Relaxed point defects in Zn2PN3 (Cmc21)

Each is one defect in a periodic cell, named by the atoms that it adds and removes. Nearby atoms may have rearranged, and its site needn't be the most stable one. Unless it was free, the lattice is the bulk crystal's, which may come from another functional.

Zn in place of one N atom (N47P16Zn33, charge +3), loosely relaxed in r2SCAN:
96
Lattice="9.3292 -5.4477 0 -9.3292 -5.4477 0 0 -5.4477 -9.8614" pbc="T T T"
Zn -6.216 -11.837 -9.859
Zn -3.14 -11.8 -9.845
Zn 6.192 -11.774 -9.837
Zn 1.523 -9.054 -9.845
Zn -7.338 -9.257 -8.412
N -0.013 -11.53 -8.208
N 4.687 -8.867 -8.192
N -4.647 -8.825 -8.155
N 0.017 -6.111 -8.216
N 3.332 -11.991 -7.871
N -1.342 -9.235 -7.865
N 8.02 -9.226 -7.875
N 3.331 -6.596 -7.861
N -3.324 -11.994 -7.844
N 1.352 -9.251 -7.844
N -3.325 -6.521 -7.839
Zn -1.535 -12.752 -7.385
P -0.003 -10.01 -7.44
Zn 3.139 -10.016 -7.37
Zn 6.209 -10.045 -7.36
P 4.689 -7.379 -7.43
P -4.647 -7.307 -7.399
Zn -1.56 -7.324 -7.379
Zn 1.541 -7.33 -7.352
P -0.049 -4.64 -7.431
Zn 1.549 -12.426 -7.309
Zn -3.015 -10.081 -7.348
Zn -5.601 -10.308 -7.148
N 0.018 -4.812 -5.759
N -0.003 -10.259 -5.736
N 4.659 -7.56 -5.726
N -4.675 -7.53 -5.711
N -1.367 -12.561 -5.404
N 1.329 -12.574 -5.391
N 3.31 -9.859 -5.365
N -3.337 -9.844 -5.378
N 6.01 -9.84 -5.376
N -1.352 -7.104 -5.402
N 1.347 -7.118 -5.361
N -6.012 -9.837 -5.338
P -0.033 -11.782 -4.988
P 4.661 -9.071 -4.964
P -0.008 -6.339 -4.982
Zn -7.8 -9.054 -4.913
Zn 1.537 -9.057 -4.911
P -4.655 -9.032 -4.932
Zn -1.553 -9.038 -4.931
Zn 7.772 -9.033 -4.9
Zn 3.129 -6.358 -4.873
Zn -6.203 -6.341 -4.876
Zn -3.12 -6.315 -4.886
Zn 6.193 -6.339 -4.886
N -0.02 -11.569 -3.297
N -4.673 -8.821 -3.253
N -0.035 -6.092 -3.283
N 4.638 -8.844 -3.247
N -1.385 -9.259 -2.951
N 1.312 -9.253 -2.864
N -6.026 -6.54 -2.882
N -3.33 -6.527 -2.905
N 3.326 -6.517 -2.898
N 6 -6.549 -2.903
N -1.368 -3.802 -2.918
N 1.331 -3.813 -2.932
P -0.079 -10.079 -2.556
Zn 1.515 -7.174 -2.57
Zn 3.156 -10.074 -2.522
P -4.665 -7.314 -2.487
Zn -1.561 -7.322 -2.452
P 4.657 -7.325 -2.493
P -0.022 -4.576 -2.515
Zn -3.154 -10.058 -2.447
Zn -7.81 -7.338 -2.449
Zn 7.765 -7.333 -2.435
Zn -3.133 -4.6 -2.438
Zn 3.116 -4.572 -2.437
N -0.074 -10.295 -0.842
Zn 1.452 -8.965 -0.798
N 4.633 -7.557 -0.786
N -4.668 -7.545 -0.788
N -0.021 -4.807 -0.809
N -1.35 -7.121 -0.457
N 1.35 -7.071 -0.451
N 6.003 -4.404 -0.459
N 1.327 -1.672 -0.465
N -3.399 -4.423 -0.444
N 3.306 -4.38 -0.446
N -1.373 -1.688 -0.439
N -6.128 -4.359 -0.262
P -0.024 -6.314 -0.057
P -0.023 -0.911 -0.066
Zn -1.567 -9.053 -0.006
Zn 3.144 -6.3 -0.008
P -4.686 -3.591 -0.003
Zn -1.577 -3.625 -0.002
P 4.664 -3.622 -0.047

Zn in place of one N atom (N47P16Zn33, charge -1), loosely relaxed in r2SCAN:
96
Lattice="9.3292 -5.4477 0 -9.3292 -5.4477 0 0 -5.4477 -9.8614" pbc="T T T"
Zn 1.533 -9.047 -9.85
Zn -6.218 -11.769 -9.829
Zn -3.128 -11.779 -9.829
Zn 3.133 -11.779 -9.828
Zn 6.224 -11.771 -9.829
Zn -1.529 -9.047 -9.849
N 0.002 -6.119 -8.345
N 0.002 -11.527 -8.187
N -4.665 -8.808 -8.207
N 4.669 -8.809 -8.207
N -7.945 -9.206 -8.092
N 7.952 -9.206 -8.086
N -1.344 -9.217 -7.853
N 1.348 -9.216 -7.854
N -3.334 -11.961 -7.847
N 3.338 -11.96 -7.846
N -3.29 -6.511 -7.834
N 3.295 -6.51 -7.833
P 0.004 -4.544 -7.685
Zn -1.531 -12.793 -7.402
Zn 1.536 -12.796 -7.4
Zn -6.268 -9.997 -7.385
Zn -3.121 -10.021 -7.4
P 0.002 -10.001 -7.45
Zn 3.124 -10.02 -7.401
Zn 6.272 -9.998 -7.385
P -4.647 -7.292 -7.444
P 4.65 -7.292 -7.445
Zn -1.479 -7.267 -7.327
Zn 1.483 -7.266 -7.328
N 0.003 -10.192 -5.747
N -4.65 -7.52 -5.737
N 4.656 -7.519 -5.738
Zn 0.003 -4.548 -5.608
N -1.382 -12.393 -5.432
N 1.39 -12.39 -5.431
N -6.074 -9.776 -5.376
N -3.38 -9.843 -5.41
N 3.38 -9.835 -5.411
N 6.077 -9.779 -5.375
N -1.371 -7.24 -5.297
N 1.367 -7.226 -5.298
P 0.004 -11.697 -5.017
P -4.693 -9.034 -4.987
P 4.697 -9.033 -4.987
Zn -3.187 -11.742 -4.934
Zn 3.193 -11.737 -4.935
Zn -1.586 -9.133 -4.913
Zn 1.586 -9.122 -4.915
Zn -3.074 -6.294 -4.904
Zn 3.076 -6.291 -4.903
P -0.007 -6.481 -4.799
Zn -7.717 -8.768 -4.716
Zn 7.719 -8.768 -4.713
N 0.001 -11.558 -3.306
N -4.674 -8.834 -3.276
N 4.676 -8.833 -3.277
N -0.001 -6.243 -3.065
N -1.357 -9.283 -2.92
N 1.359 -9.282 -2.923
N -6.016 -6.547 -2.943
N -3.335 -6.537 -2.912
N 3.338 -6.536 -2.913
N 6.02 -6.548 -2.944
N -1.358 -3.843 -2.792
N 1.361 -3.842 -2.79
Zn -3.148 -10.061 -2.474
P 0.001 -10.057 -2.539
Zn 3.15 -10.06 -2.476
Zn -7.8 -7.31 -2.46
P -4.675 -7.324 -2.512
P 4.677 -7.324 -2.512
Zn 7.804 -7.31 -2.46
Zn -1.573 -7.349 -2.411
Zn 1.574 -7.346 -2.413
Zn -3.135 -4.623 -2.409
P 0.001 -4.644 -2.441
Zn 3.138 -4.623 -2.408
N 0.003 -10.295 -0.873
N -4.674 -7.543 -0.811
N 4.68 -7.543 -0.811
N 0.002 -4.816 -0.739
N -5.969 -4.408 -0.497
N 5.976 -4.409 -0.495
N -1.356 -1.679 -0.511
N 1.362 -1.678 -0.51
N -1.351 -7.094 -0.434
N 1.356 -7.093 -0.436
N -3.309 -4.394 -0.426
N 3.314 -4.394 -0.425
Zn -1.564 -9.05 -0.144
Zn 1.57 -9.049 -0.148
P 0.003 -0.913 -0.125
P 0.003 -6.33 -0.018
P -4.652 -3.607 -0.045
P 4.659 -3.607 -0.045

Zn in place of one N atom (N47P16Zn33, charge -3), loosely relaxed in r2SCAN:
96
Lattice="9.3292 -5.4477 0 -9.3292 -5.4477 0 0 -5.4477 -9.8614" pbc="T T T"
Zn 1.524 -9.045 -9.856
Zn -6.241 -11.763 -9.83
Zn -3.144 -11.773 -9.83
Zn 3.111 -11.767 -9.819
Zn 6.233 -11.714 -9.768
N 0.065 -6.107 -8.371
N -1.257 -14.583 -8.232
N -0.006 -11.531 -8.207
N -7.862 -9.181 -8.152
N -4.653 -8.795 -8.211
N 4.568 -8.77 -8.235
N -1.35 -9.218 -7.862
N 1.336 -9.22 -7.859
N -3.354 -11.976 -7.842
N 3.354 -11.948 -7.839
N -3.259 -6.514 -7.806
N 3.279 -6.473 -7.84
P 0.086 -4.499 -7.708
P -0.007 -10.015 -7.466
P 4.612 -7.305 -7.461
Zn -1.554 -12.838 -7.388
Zn 1.544 -12.804 -7.401
Zn -6.257 -9.982 -7.367
Zn -3.124 -10.028 -7.401
Zn 3.144 -10.007 -7.398
P -4.623 -7.277 -7.435
Zn -1.437 -7.264 -7.268
Zn 1.482 -7.257 -7.322
Zn 6.871 -10.191 -6.978
N -0.014 -10.246 -5.77
N -4.649 -7.522 -5.733
N 4.577 -7.528 -5.744
Zn -0.246 -4.616 -5.697
N 1.348 -12.473 -5.426
N -1.434 -12.409 -5.416
N -3.38 -9.862 -5.408
N -6.041 -9.789 -5.377
N 3.241 -9.844 -5.396
N 5.881 -9.818 -5.257
N 1.359 -7.26 -5.297
N -1.354 -7.376 -5.228
P -0.026 -11.752 -5.031
Zn 3.143 -11.774 -4.956
P -4.686 -9.036 -4.991
P 4.549 -9.035 -4.968
Zn -1.586 -9.231 -4.887
Zn 1.483 -9.139 -4.918
Zn -7.85 -8.983 -4.852
Zn -3.011 -6.307 -4.888
Zn 3.02 -6.271 -4.918
Zn 6.085 -6.33 -4.94
P -0.02 -6.471 -4.848
Zn 7.605 -8.848 -4.725
N -0.015 -11.57 -3.316
N -4.679 -8.827 -3.278
N 4.563 -8.805 -3.25
N -0.022 -6.206 -3.092
N -6.025 -6.545 -2.959
N -1.39 -9.318 -2.885
N 1.321 -9.277 -2.923
N 5.972 -6.554 -2.943
N -3.346 -6.531 -2.899
N 3.296 -6.499 -2.905
N 1.33 -3.826 -2.818
N -1.394 -3.812 -2.748
Zn -3.197 -10.074 -2.464
P -0.019 -10.077 -2.535
Zn 3.107 -10.071 -2.477
Zn -7.811 -7.331 -2.518
P -4.686 -7.317 -2.515
Zn -1.571 -7.344 -2.464
P 4.619 -7.305 -2.497
Zn 7.77 -7.297 -2.463
P -0.025 -4.621 -2.458
Zn 1.531 -7.324 -2.448
Zn -3.181 -4.602 -2.437
Zn 3.1 -4.587 -2.424
N 0.022 -10.308 -0.885
N -4.698 -7.534 -0.817
N 4.657 -7.523 -0.798
N -0.003 -4.797 -0.742
N 1.361 -1.692 -0.555
N -1.373 -7.051 -0.487
N 1.336 -7.075 -0.465
N -5.97 -4.403 -0.51
N 5.944 -4.39 -0.496
N -1.365 -1.652 -0.505
N -3.321 -4.381 -0.433
N 3.296 -4.393 -0.443
Zn -1.595 -9.022 -0.218
Zn 1.564 -9.031 -0.194
P 0.018 -0.914 -0.133
P -0.018 -6.315 -0.04
P -4.662 -3.594 -0.045
Zn -1.539 -3.581 -0.003
P 4.627 -3.594 -0.021

Zn in place of one N atom (N47P16Zn33, charge +2, atomic moments summing to 0.7 μB), loosely relaxed in r2SCAN:
96
Lattice="9.3292 -5.4477 0 -9.3292 -5.4477 0 0 -5.4477 -9.8614" pbc="T T T"
Zn -1.567 -14.512 -9.855
Zn -6.213 -11.806 -9.853
Zn -3.133 -11.79 -9.852
Zn -1.544 -9.067 -9.86
Zn 6.204 -11.778 -9.843
Zn 1.529 -9.058 -9.841
N 0.009 -11.539 -8.2
N -4.605 -8.803 -8.209
N 4.667 -8.833 -8.21
N -0.056 -6.181 -8.203
Zn -7.644 -9.052 -8.118
N -3.323 -11.983 -7.851
N 3.416 -11.883 -7.88
N -1.345 -9.26 -7.862
N 7.906 -9.271 -7.854
N 3.319 -6.561 -7.856
N 1.346 -9.245 -7.84
N -3.282 -6.529 -7.844
Zn -1.535 -12.769 -7.387
Zn -3.053 -10.068 -7.365
Zn 6.133 -10.055 -7.363
P -0.004 -10.018 -7.437
Zn 3.151 -9.956 -7.363
Zn -1.564 -7.365 -7.354
P -4.624 -7.293 -7.432
Zn 1.529 -7.314 -7.35
P 4.678 -7.344 -7.44
P -0.164 -4.703 -7.418
Zn 1.645 -12.318 -7.285
Zn -5.733 -10.187 -7.268
N -0.001 -10.263 -5.729
N 4.658 -7.552 -5.737
N -4.671 -7.539 -5.738
N -0.052 -4.849 -5.73
N -1.355 -12.568 -5.4
N 1.341 -12.565 -5.379
N -6.011 -9.845 -5.369
N -3.331 -9.847 -5.389
N 3.299 -9.843 -5.36
N 5.993 -9.849 -5.377
N -1.364 -7.142 -5.37
N 1.333 -7.123 -5.356
P -0.023 -11.782 -4.976
P 4.656 -9.061 -4.968
P -4.657 -9.044 -4.96
P -0.027 -6.36 -4.957
Zn -1.554 -9.066 -4.907
Zn 1.529 -9.056 -4.881
Zn 7.76 -9.046 -4.903
Zn -6.184 -6.336 -4.885
Zn -3.128 -6.327 -4.894
Zn 3.123 -6.346 -4.897
Zn 6.194 -6.339 -4.91
Zn 1.519 -3.618 -4.94
N -0.013 -11.565 -3.282
N -4.668 -8.831 -3.272
N 4.656 -8.832 -3.266
N -0.031 -6.115 -3.262
N -1.369 -9.265 -2.924
N -6.022 -6.556 -2.908
N -3.328 -6.536 -2.911
N 3.324 -6.522 -2.915
N 6.005 -6.541 -2.927
N -1.36 -3.813 -2.923
N 1.332 -3.82 -2.947
N 1.332 -9.26 -2.834
Zn -3.15 -10.059 -2.451
P -0.052 -10.072 -2.521
Zn 3.194 -10.082 -2.507
P -4.666 -7.325 -2.501
P 4.663 -7.318 -2.51
Zn 7.769 -7.338 -2.456
Zn 1.523 -7.223 -2.535
P -0.015 -4.589 -2.517
Zn 3.116 -4.58 -2.452
Zn -7.804 -7.343 -2.445
Zn -1.56 -7.33 -2.434
Zn -3.124 -4.606 -2.447
N -0.049 -10.293 -0.806
N -4.665 -7.545 -0.802
N 4.658 -7.548 -0.808
N 0 -4.822 -0.812
Zn 1.568 -9.033 -0.645
N 1.359 -7.095 -0.461
N -3.324 -4.409 -0.458
N 3.304 -4.38 -0.463
N 5.995 -4.405 -0.464
N -1.368 -1.693 -0.474
N 1.331 -1.676 -0.453
N -1.34 -7.128 -0.439
N -6 -4.414 -0.437
P -0.004 -6.33 -0.052
P -4.645 -3.601 -0.052
P 4.657 -3.615 -0.06
P -0.028 -0.925 -0.054
Zn 3.151 -6.311 -0.007

Zn in place of one N atom (N47P16Zn33, charge -2, atomic moments summing to 0.6 μB), loosely relaxed in r2SCAN:
96
Lattice="9.3292 -5.4477 0 -9.3292 -5.4477 0 0 -5.4477 -9.8614" pbc="T T T"
Zn -1.526 -9.042 -9.859
Zn 1.53 -9.043 -9.859
Zn -6.223 -11.763 -9.824
Zn -3.123 -11.778 -9.821
Zn 3.128 -11.778 -9.821
Zn 6.227 -11.763 -9.824
N 0.001 -6.115 -8.342
N 0.002 -11.534 -8.189
N -4.662 -8.807 -8.204
N 4.665 -8.807 -8.204
N -7.95 -9.198 -8.129
N 7.952 -9.198 -8.127
N -1.341 -9.218 -7.86
N 1.344 -9.217 -7.86
N -3.337 -11.962 -7.838
N 3.34 -11.962 -7.837
N -3.286 -6.508 -7.836
N 3.289 -6.508 -7.835
P 0.001 -4.528 -7.665
P 0.001 -10.009 -7.456
Zn -1.531 -12.816 -7.382
Zn 1.535 -12.817 -7.38
Zn -6.308 -9.995 -7.357
Zn -3.115 -10.02 -7.396
Zn 3.118 -10.02 -7.396
Zn 6.31 -9.996 -7.357
P -4.639 -7.291 -7.441
P 4.641 -7.29 -7.441
Zn -1.471 -7.26 -7.317
Zn 1.473 -7.26 -7.316
N 0.003 -10.217 -5.757
N -4.629 -7.518 -5.736
N 4.635 -7.518 -5.736
Zn 0.003 -4.533 -5.612
N -1.389 -12.411 -5.415
N 1.394 -12.411 -5.414
N -5.995 -9.793 -5.375
N -3.327 -9.838 -5.401
N 3.33 -9.836 -5.402
N 5.999 -9.794 -5.374
N -1.36 -7.262 -5.293
N 1.363 -7.259 -5.293
P 0.003 -11.724 -5.016
P -4.643 -9.033 -4.986
P 4.648 -9.032 -4.986
Zn -3.188 -11.751 -4.935
Zn 3.193 -11.75 -4.935
Zn -1.546 -9.141 -4.909
Zn 1.549 -9.139 -4.909
Zn -3.035 -6.278 -4.91
Zn 3.039 -6.275 -4.909
P 0 -6.449 -4.832
Zn -7.686 -8.85 -4.749
Zn 7.69 -8.849 -4.749
N 0.001 -11.559 -3.303
N -4.652 -8.826 -3.272
N 4.653 -8.826 -3.273
N 0.001 -6.216 -3.081
N -1.354 -9.283 -2.91
N 1.357 -9.283 -2.911
N -6.006 -6.545 -2.941
N -3.326 -6.526 -2.91
N 3.33 -6.525 -2.91
N 6.01 -6.546 -2.941
N -1.365 -3.823 -2.766
N 1.368 -3.822 -2.765
Zn -3.146 -10.061 -2.474
P 0.001 -10.062 -2.532
Zn 3.148 -10.061 -2.474
Zn -7.799 -7.308 -2.473
P -4.663 -7.317 -2.51
P 4.665 -7.317 -2.51
Zn 7.802 -7.308 -2.474
Zn -1.556 -7.334 -2.434
Zn 1.559 -7.333 -2.434
Zn -3.135 -4.612 -2.41
P 0.001 -4.625 -2.446
Zn 3.139 -4.611 -2.409
N 0.002 -10.297 -0.871
N -4.671 -7.539 -0.807
N 4.677 -7.54 -0.807
N 0.002 -4.812 -0.734
N -1.35 -7.083 -0.452
N 1.355 -7.083 -0.452
N -5.968 -4.405 -0.499
N 5.972 -4.405 -0.498
N -1.357 -1.672 -0.515
N 1.362 -1.672 -0.514
N -3.311 -4.393 -0.421
N 3.316 -4.392 -0.42
Zn -1.562 -9.041 -0.166
Zn 1.567 -9.041 -0.167
P 0.002 -0.91 -0.118
P 0.003 -6.325 -0.023
P -4.653 -3.605 -0.04
P 4.659 -3.605 -0.04

Zn in place of one P atom (N48P15Zn33, charge -3), loosely relaxed in r2SCAN:
96
Lattice="9.3292 -5.4477 0 -9.3292 -5.4477 0 0 -5.4477 -9.8614" pbc="T T T"
Zn -1.539 -14.502 -9.794
Zn 1.541 -14.503 -9.792
Zn -3.119 -11.772 -9.832
Zn 3.123 -11.771 -9.831
Zn -6.251 -11.747 -9.829
Zn 6.255 -11.748 -9.83
Zn -1.532 -9.024 -9.838
Zn 1.536 -9.024 -9.838
N 0.002 -6.346 -8.327
N 0.001 -11.523 -8.203
N -4.604 -8.786 -8.231
N 4.606 -8.786 -8.232
N -7.72 -9.092 -7.9
N 7.723 -9.093 -7.901
N -3.378 -11.901 -7.848
N 3.381 -11.901 -7.847
N -1.347 -9.24 -7.84
N 1.35 -9.24 -7.84
N -3.283 -6.518 -7.839
N 3.286 -6.517 -7.838
P 0.001 -10.021 -7.452
P -4.636 -7.287 -7.46
P 4.638 -7.286 -7.46
Zn -1.57 -12.737 -7.385
Zn 1.573 -12.736 -7.385
Zn -6.191 -10.024 -7.366
Zn -3.127 -9.992 -7.379
Zn 3.13 -9.992 -7.38
Zn 6.193 -10.025 -7.366
Zn -1.473 -7.252 -7.37
Zn 1.476 -7.252 -7.37
Zn 0.002 -4.56 -7.429
N 0.002 -10.251 -5.743
N -4.657 -7.535 -5.745
N 4.661 -7.535 -5.745
N -1.349 -12.537 -5.372
N 1.353 -12.536 -5.371
N -3.295 -9.815 -5.376
N 3.299 -9.814 -5.377
N 0.002 -4.788 -5.444
N -5.975 -9.849 -5.349
N 5.979 -9.849 -5.348
N -1.328 -7.106 -5.343
N 1.332 -7.107 -5.343
P 0.002 -11.764 -4.982
Zn -7.805 -9.074 -4.972
Zn 7.81 -9.074 -4.97
P -4.649 -9.046 -4.973
P 4.654 -9.046 -4.973
Zn -3.134 -11.766 -4.944
Zn 3.138 -11.765 -4.943
Zn -1.51 -9.029 -4.912
Zn 1.515 -9.03 -4.912
Zn -3.101 -6.327 -4.916
P 0.002 -6.276 -4.892
Zn 3.105 -6.327 -4.915
N 0.001 -11.545 -3.285
N -4.654 -8.813 -3.269
N 4.656 -8.813 -3.27
N 0.002 -6.155 -3.16
N -5.993 -6.521 -2.952
N 5.996 -6.521 -2.952
N -1.34 -9.261 -2.917
N 1.344 -9.261 -2.918
N -3.311 -6.528 -2.913
N 3.314 -6.527 -2.912
N -1.345 -3.82 -2.908
N 1.348 -3.82 -2.909
P 0.002 -10.052 -2.487
Zn -3.121 -10.041 -2.456
Zn 3.124 -10.041 -2.455
Zn -7.786 -7.327 -2.516
P -4.66 -7.302 -2.512
P 4.662 -7.302 -2.512
Zn 7.788 -7.326 -2.517
Zn -3.114 -4.588 -2.453
P 0.002 -4.596 -2.489
Zn 3.117 -4.588 -2.452
Zn -1.532 -7.328 -2.424
Zn 1.535 -7.328 -2.424
N 0.003 -10.295 -0.819
N -4.676 -7.525 -0.816
N 4.681 -7.526 -0.815
N 0.002 -4.79 -0.778
N -1.363 -1.687 -0.569
N 1.367 -1.688 -0.568
N -1.344 -7.084 -0.46
N 1.347 -7.084 -0.459
N -5.968 -4.389 -0.495
N -3.299 -4.384 -0.462
N 3.302 -4.383 -0.462
N 5.971 -4.389 -0.495
P -4.643 -3.597 -0.057
P 4.648 -3.597 -0.058
P 0.002 -0.96 -0.061
P 0.002 -6.314 -0.038

Zn in place of one P atom (N48P15Zn33, charge -2, atomic moments summing to 0.8 μB), relaxed in r2SCAN:
96
Lattice="9.3292 -5.4477 0 -9.3292 -5.4477 0 0 -5.4477 -9.8614" pbc="T T T"
Zn -1.519 -14.504 -9.842
Zn 1.523 -14.504 -9.842
Zn -6.242 -11.764 -9.845
Zn -3.121 -11.77 -9.839
Zn 3.125 -11.769 -9.838
Zn 6.246 -11.765 -9.844
Zn -1.537 -9.032 -9.841
Zn 1.541 -9.032 -9.841
N 0.001 -6.356 -8.32
N 0.002 -11.524 -8.2
N -4.647 -8.795 -8.218
N 4.65 -8.794 -8.218
N -7.795 -9.069 -7.929
N 7.797 -9.069 -7.929
N -3.364 -11.91 -7.849
N 3.368 -11.909 -7.848
N -1.35 -9.246 -7.843
N 1.353 -9.245 -7.844
N -3.286 -6.519 -7.847
N 3.289 -6.518 -7.848
P -4.643 -7.284 -7.453
P 4.645 -7.284 -7.453
Zn -1.562 -12.704 -7.38
Zn 1.567 -12.703 -7.381
Zn -6.224 -10.024 -7.369
Zn -3.134 -9.993 -7.381
P 0.001 -10.019 -7.447
Zn 3.138 -9.993 -7.381
Zn 6.226 -10.026 -7.37
Zn -1.486 -7.279 -7.363
Zn 1.489 -7.278 -7.364
Zn 0.002 -4.642 -7.401
N 0.002 -10.247 -5.739
N -4.658 -7.527 -5.744
N 4.662 -7.527 -5.744
N 0.001 -4.785 -5.452
N -1.349 -12.537 -5.375
N 1.352 -12.537 -5.374
N -5.992 -9.833 -5.368
N -3.305 -9.813 -5.382
N 3.309 -9.813 -5.382
N 5.996 -9.833 -5.368
N -1.331 -7.101 -5.344
N 1.334 -7.101 -5.344
P 0.002 -11.761 -4.981
P -4.657 -9.041 -4.978
P 4.661 -9.04 -4.978
Zn -3.133 -11.759 -4.937
Zn 3.137 -11.759 -4.937
Zn -1.519 -9.028 -4.91
Zn 1.523 -9.028 -4.91
Zn -3.104 -6.317 -4.912
P 0.002 -6.282 -4.887
Zn 3.108 -6.317 -4.912
Zn -1.516 -3.612 -4.933
Zn 1.519 -3.612 -4.933
N 0.001 -11.544 -3.285
N -4.659 -8.816 -3.273
N 4.661 -8.815 -3.273
N 0.001 -6.153 -3.162
N -1.342 -9.26 -2.916
N 1.345 -9.26 -2.917
N -5.995 -6.52 -2.947
N -3.312 -6.525 -2.915
N 3.316 -6.525 -2.914
N 5.998 -6.52 -2.947
N -1.346 -3.82 -2.897
N 1.349 -3.821 -2.898
Zn -3.124 -10.04 -2.456
P 0.001 -10.05 -2.496
Zn 3.127 -10.04 -2.456
Zn -7.785 -7.325 -2.512
P -4.66 -7.303 -2.515
P 4.662 -7.303 -2.515
Zn 7.788 -7.324 -2.512
P 0.001 -4.597 -2.483
Zn -1.535 -7.324 -2.428
Zn 1.538 -7.325 -2.428
Zn -3.119 -4.587 -2.446
Zn 3.122 -4.587 -2.446
N 0.002 -10.3 -0.818
N -4.667 -7.529 -0.815
N 4.672 -7.529 -0.814
N 0.002 -4.792 -0.776
N -1.363 -1.692 -0.562
N 1.366 -1.692 -0.562
N -1.343 -7.086 -0.457
N 1.348 -7.086 -0.457
N -5.991 -4.389 -0.481
N -3.314 -4.384 -0.454
N 3.318 -4.383 -0.454
N 5.995 -4.39 -0.479
P -4.659 -3.598 -0.055
P 4.664 -3.597 -0.056
P 0.002 -0.968 -0.065
P 0.003 -6.313 -0.039

P in place of one Zn atom (N48P17Zn31, charge +3), loosely relaxed in r2SCAN:
96
Lattice="9.3292 -5.4477 0 -9.3292 -5.4477 0 0 -5.4477 -9.8614" pbc="T T T"
Zn -6.203 -11.827 -9.859
P 0.052 -6.345 -9.857
Zn -1.638 -14.46 -9.831
P 1.495 -14.521 -9.798
Zn -3.168 -11.77 -9.838
Zn 3.178 -11.747 -9.842
Zn 6.208 -11.74 -9.829
Zn 1.536 -9.075 -9.841
N 0.028 -11.593 -8.209
N -4.703 -8.799 -8.196
N 4.661 -8.817 -8.204
N 0.016 -6.122 -8.186
N -7.996 -9.251 -8.131
N -3.305 -11.97 -7.852
N 3.312 -11.956 -7.865
N -1.354 -9.276 -7.929
N 1.341 -9.256 -7.858
N 7.978 -9.246 -7.87
N -3.319 -6.521 -7.851
N 3.335 -6.5 -7.882
P -0.004 -10.039 -7.47
P -0.049 -4.617 -7.484
Zn -6.141 -10.05 -7.352
Zn -3.121 -10.041 -7.373
Zn 3.133 -10.019 -7.377
Zn 6.183 -10.031 -7.352
Zn -1.562 -7.355 -7.372
P -4.672 -7.28 -7.426
Zn 1.583 -7.334 -7.374
P 4.675 -7.302 -7.446
Zn -1.56 -12.767 -7.33
Zn 1.567 -12.706 -7.34
N -0.015 -10.254 -5.762
N 0.068 -4.78 -5.81
N -4.664 -7.508 -5.737
N 4.664 -7.519 -5.745
N 1.354 -12.552 -5.386
N -6.014 -9.804 -5.403
N -3.313 -9.81 -5.386
N 3.342 -9.834 -5.39
N 6.036 -9.809 -5.365
N -1.322 -7.091 -5.401
N 1.382 -7.097 -5.403
N -1.339 -12.557 -5.348
P 0.007 -11.759 -4.979
P -4.66 -9.023 -4.982
Zn 1.556 -9.042 -4.996
P 4.676 -9.034 -4.983
P 0.036 -6.322 -5.015
Zn -3.129 -11.753 -4.915
Zn 3.139 -11.758 -4.896
Zn -7.775 -9.024 -4.883
Zn -1.536 -9.032 -4.904
Zn -3.112 -6.306 -4.915
Zn 3.151 -6.298 -4.914
Zn -1.524 -3.589 -4.861
N 0.043 -11.514 -3.257
N -4.671 -8.805 -3.28
N 4.656 -8.803 -3.265
N 0.026 -6.106 -3.298
N 1.387 -9.204 -2.985
N -1.319 -9.245 -2.864
N -6.009 -6.495 -2.885
N -3.315 -6.519 -2.922
N 3.323 -6.49 -2.908
N 6.018 -6.518 -2.915
N 1.351 -3.796 -2.911
N -1.333 -3.819 -2.829
P 0.064 -9.976 -2.577
Zn -3.136 -10.029 -2.464
Zn 3.136 -10.012 -2.54
Zn -7.783 -7.314 -2.453
P -4.66 -7.298 -2.512
Zn -1.54 -7.29 -2.482
Zn 1.569 -7.293 -2.547
P 4.667 -7.285 -2.521
Zn 7.81 -7.287 -2.473
Zn -3.151 -4.587 -2.469
P 0.033 -4.617 -2.505
Zn 3.143 -4.554 -2.456
N -4.679 -7.533 -0.806
N 4.633 -7.504 -0.802
N 0.131 -4.96 -0.811
N 0.263 -10.114 -0.697
N -1.384 -7.125 -0.468
N -3.523 -4.412 -0.478
N 3.308 -4.391 -0.457
N 5.991 -4.385 -0.471
N -1.32 -1.557 -0.48
N 1.309 -7.46 -0.383
N -6.313 -4.193 -0.383
N 1.358 -1.681 -0.448
P -0.043 -6.414 -0.011
Zn -1.614 -3.584 -0.038
P 4.651 -3.602 -0.043
P -4.753 -3.512 -0.007
